Relaxed structures from a DFT study of these cases:
- B in place of one Ni atom 0.2 Å below the Al/Ni-terminated NiAl(110) surface
- B in place of one Ni atom 2.1 Å below the Al/Ni-terminated NiAl(110) surface
- B in place of one Ni atom 4.2 Å below the Al/Ni-terminated NiAl(110) surface

They can include metastable forms, forms that only their symmetry keeps from distorting, and reference structures, such as a clean host or a free molecule. Many lattices were held, and may come from another functional. Learned potentials proposed many of the starting structures, and made any amorphous part.

A slab (36 Al, 1 B and 35 Ni atoms), relaxed in rev-vdW-DF2 with the first 24 atoms held:
72
Lattice="8.6358 0 0 -2.8786 8.1419 0 0 0 23.7" pbc="T T F"
Ni 0 0 5.5
Al 6.237 0.678 5.5
Ni 3.838 1.357 5.5
Al 1.439 2.035 5.5
Ni -0.96 2.714 5.5
Al 5.277 3.392 5.5
Ni 2.879 4.071 5.5
Al 0.48 4.75 5.5
Ni -1.919 5.428 5.5
Al 4.318 6.106 5.5
Ni 1.919 6.785 5.5
Al -0.48 7.463 5.5
Al 4.318 0 7.535
Ni 1.919 0.678 7.535
Al -0.48 1.357 7.535
Ni 5.757 2.035 7.535
Al 3.358 2.714 7.535
Ni 0.959 3.392 7.535
Al -1.439 4.071 7.535
Ni 4.798 4.75 7.535
Al 2.399 5.428 7.535
Ni 0 6.106 7.535
Al -2.399 6.785 7.535
Ni 3.838 7.463 7.535
Al 6.228 0.671 9.57
Ni 3.843 1.348 9.583
Al 1.445 2.016 9.564
Ni 7.672 2.701 9.553
Al 5.268 3.389 9.571
Ni 2.874 4.065 9.577
Al 0.47 4.752 9.559
Ni 6.705 5.436 9.554
Al 4.302 6.105 9.566
Ni 1.899 6.791 9.572
Al -0.491 7.476 9.568
Ni 5.742 8.138 9.55
Ni 0.952 3.359 11.543
Al 8.151 1.345 11.596
Ni 5.739 2.01 11.605
Al 3.357 2.71 11.625
Al 7.17 4.06 11.566
Ni 4.759 4.758 11.606
Al 2.381 5.427 11.596
Ni -0.05 6.135 11.581
Al 6.216 6.807 11.592
Ni 3.819 7.455 11.612
Al 1.425 8.121 11.649
Ni 1.922 0.669 11.652
Al 0.444 4.724 13.482
Ni 6.679 5.441 13.541
Ni 0.061 0.051 13.649
Al 6.238 0.672 13.638
Al 1.465 2.108 13.638
Ni -0.942 2.713 13.598
Al 5.297 3.384 13.633
Ni 3.834 1.349 13.677
Ni 2.927 4.126 13.655
Al 4.348 6.155 13.666
Ni 1.926 6.67 13.698
Al -0.434 7.398 13.771
B 0.654 5.776 15.407
Ni 1.07 3.687 15.543
Ni 1.944 0.838 15.558
Ni 5.828 2.041 15.576
Ni 4.997 4.778 15.572
Ni 3.918 7.601 15.597
Al -1.311 4.188 15.676
Al -2.341 6.867 15.727
Al -0.39 1.497 15.785
Al 3.45 2.768 15.785
Al 1.439 8.063 15.765
Al 2.744 5.5 15.946

A slab (36 Al, 1 B and 35 Ni atoms), relaxed in rev-vdW-DF2 with the first 24 atoms held:
72
Lattice="8.6358 0 0 -2.8786 8.1419 0 0 0 23.7" pbc="T T F"
Ni 0 0 5.5
Al 6.237 0.678 5.5
Ni 3.838 1.357 5.5
Al 1.439 2.035 5.5
Ni -0.96 2.714 5.5
Al 5.277 3.392 5.5
Ni 2.879 4.071 5.5
Al 0.48 4.75 5.5
Ni -1.919 5.428 5.5
Al 4.318 6.106 5.5
Ni 1.919 6.785 5.5
Al -0.48 7.463 5.5
Al 4.318 0 7.535
Ni 1.919 0.678 7.535
Al -0.48 1.357 7.535
Ni 5.757 2.035 7.535
Al 3.358 2.714 7.535
Ni 0.959 3.392 7.535
Al -1.439 4.071 7.535
Ni 4.798 4.75 7.535
Al 2.399 5.428 7.535
Ni 0 6.106 7.535
Al -2.399 6.785 7.535
Ni 3.838 7.463 7.535
Ni 7.66 2.704 9.55
Ni 8.63 0.011 9.559
Al 6.224 0.673 9.569
Ni 3.82 1.355 9.567
Al 1.429 2.055 9.568
Al 5.265 3.383 9.569
Ni 2.881 4.08 9.589
Al 0.48 4.733 9.566
Ni 6.712 5.415 9.552
Al 4.31 6.109 9.568
Ni 1.913 6.771 9.572
Al -0.485 7.455 9.559
Ni 1.89 0.694 11.555
Al 8.145 1.363 11.606
Ni 5.744 2.019 11.613
Al 3.348 2.713 11.625
Ni 0.949 3.404 11.648
Al 7.19 4.043 11.584
Ni 4.763 4.738 11.595
Al 2.377 5.434 11.65
Ni -0.013 6.057 11.574
Al 6.21 6.779 11.568
Ni 3.814 7.467 11.609
Al 1.425 8.138 11.591
Ni 6.684 5.387 13.526
Al -0.517 7.449 13.491
Ni 3.875 1.337 13.635
Al 1.482 1.995 13.635
Al 5.284 3.381 13.639
Al 4.299 6.103 13.634
Ni -2.859 8.128 13.616
Al 6.281 0.697 13.664
Ni -0.9 2.748 13.652
Ni 2.874 4.068 13.692
Ni 1.858 6.872 13.685
Al 0.476 4.826 13.757
Ni 2.149 0.513 15.54
B 0.211 6.7 15.452
Ni 5.878 2.102 15.594
Ni 1.065 3.278 15.558
Ni 4.885 4.775 15.571
Ni 3.961 7.448 15.576
Al -1.339 4.102 15.734
Al -2.249 6.735 15.678
Al -0.358 1.315 15.771
Al 3.446 2.72 15.789
Al 2.345 5.489 15.756
Al 4.57 0.114 15.912

A slab (36 Al, 1 B and 35 Ni atoms), relaxed in rev-vdW-DF2 with the first 24 atoms held:
72
Lattice="8.6358 0 0 -2.8786 8.1419 0 0 0 23.7" pbc="T T F"
Ni 0 0 5.5
Al 6.237 0.678 5.5
Ni 3.838 1.357 5.5
Al 1.439 2.035 5.5
Ni -0.96 2.714 5.5
Al 5.277 3.392 5.5
Ni 2.879 4.071 5.5
Al 0.48 4.75 5.5
Ni -1.919 5.428 5.5
Al 4.318 6.106 5.5
Ni 1.919 6.785 5.5
Al -0.48 7.463 5.5
Al 4.318 0 7.535
Ni 1.919 0.678 7.535
Al -0.48 1.357 7.535
Ni 5.757 2.035 7.535
Al 3.358 2.714 7.535
Ni 0.959 3.392 7.535
Al -1.439 4.071 7.535
Ni 4.798 4.75 7.535
Al 2.399 5.428 7.535
Ni 0 6.106 7.535
Al -2.399 6.785 7.535
Ni 3.838 7.463 7.535
Al 6.233 0.67 9.572
Ni 3.835 1.37 9.575
Al 1.442 2.029 9.554
Ni -0.95 2.712 9.562
Al 5.277 3.389 9.551
Ni 2.88 4.069 9.589
Al 0.482 4.76 9.557
Ni 6.712 5.431 9.564
Al 4.312 6.114 9.559
Ni 1.921 6.777 9.576
Al -0.473 7.462 9.572
Ni 5.756 8.136 9.563
Ni 0.912 3.372 11.541
Ni 4.844 4.768 11.54
Al 4.304 0.04 11.607
Ni 1.913 0.695 11.587
Al 8.135 1.331 11.596
Ni 5.739 2.053 11.577
Al -1.427 4.073 11.588
Al 2.41 5.394 11.642
Ni 0.041 6.101 11.617
Al -2.386 6.788 11.603
Ni 3.822 7.433 11.627
Al 3.34 2.759 11.666
Al 6.232 0.698 13.63
Al 1.432 2.009 13.588
Ni -0.931 2.714 13.61
Al 5.293 3.382 13.584
Al 0.566 4.706 13.643
Ni 6.717 5.394 13.606
Al 4.273 6.002 13.639
Ni 1.89 6.867 13.592
Al -0.492 7.467 13.626
Ni 5.744 8.099 13.635
Ni 3.795 1.467 13.764
B 3.112 3.422 14.48
Ni 1.259 3.269 15.546
Ni -0.022 6.085 15.516
Ni 3.841 7.44 15.511
Ni 1.907 0.612 15.603
Ni 5.802 2.013 15.598
Ni 4.637 4.472 15.55
Al -1.398 4.033 15.73
Al 2.389 5.429 15.671
Al 6.198 6.69 15.732
Al -0.452 1.338 15.751
Al 1.463 8.066 15.779
Al 3.467 2.38 16.413

A slab (36 Al, 1 B and 35 Ni atoms), relaxed in rev-vdW-DF2 with the first 24 atoms held:
72
Lattice="8.6358 0 0 -2.8786 8.1419 0 0 0 23.7" pbc="T T F"
Ni 0 0 5.5
Al 6.237 0.678 5.5
Ni 3.838 1.357 5.5
Al 1.439 2.035 5.5
Ni -0.96 2.714 5.5
Al 5.277 3.392 5.5
Ni 2.879 4.071 5.5
Al 0.48 4.75 5.5
Ni -1.919 5.428 5.5
Al 4.318 6.106 5.5
Ni 1.919 6.785 5.5
Al -0.48 7.463 5.5
Al 4.318 0 7.535
Ni 1.919 0.678 7.535
Al -0.48 1.357 7.535
Ni 5.757 2.035 7.535
Al 3.358 2.714 7.535
Ni 0.959 3.392 7.535
Al -1.439 4.071 7.535
Ni 4.798 4.75 7.535
Al 2.399 5.428 7.535
Ni 0 6.106 7.535
Al -2.399 6.785 7.535
Ni 3.838 7.463 7.535
Ni 2.846 4.056 9.526
Ni -1.881 5.446 9.525
Al 6.24 0.68 9.556
Ni 3.847 1.386 9.568
Al 1.426 2.025 9.568
Ni 7.655 2.732 9.574
Al 5.271 3.426 9.6
Al 0.483 4.751 9.567
Al 4.331 6.075 9.601
Ni 1.945 6.77 9.573
Al -0.461 7.476 9.568
Ni 5.754 8.114 9.569
Al 4.319 0 11.587
Ni 1.925 0.68 11.604
Al -0.466 1.365 11.588
Ni 5.776 2.009 11.59
Al 3.387 2.747 11.585
Ni 0.997 3.41 11.601
Al 7.169 4.084 11.588
B 4.804 4.745 11.608
Al 2.443 5.423 11.587
Ni -0.021 6.098 11.602
Al 6.22 6.754 11.586
Ni 3.833 7.499 11.589
Al 6.249 0.685 13.624
Ni 3.856 1.389 13.589
Al 1.437 2.035 13.634
Ni 7.667 2.735 13.587
Al 5.281 3.422 13.581
Ni 2.87 4.065 13.619
Al 0.493 4.755 13.637
Ni -1.883 5.445 13.623
Al 4.338 6.087 13.578
Ni 1.954 6.776 13.585
Al -0.454 7.475 13.635
Ni -2.869 8.12 13.588
Ni 5.766 2.053 15.534
Ni 4.814 4.758 15.509
Ni 3.863 7.458 15.531
Ni 1.936 0.686 15.559
Ni 0.964 3.394 15.564
Ni 0.027 6.117 15.564
Al 4.341 0.008 15.736
Al -0.47 1.362 15.735
Al 3.374 2.724 15.748
Al 2.418 5.434 15.749
Al -2.38 6.791 15.749
Al -1.427 4.079 15.751
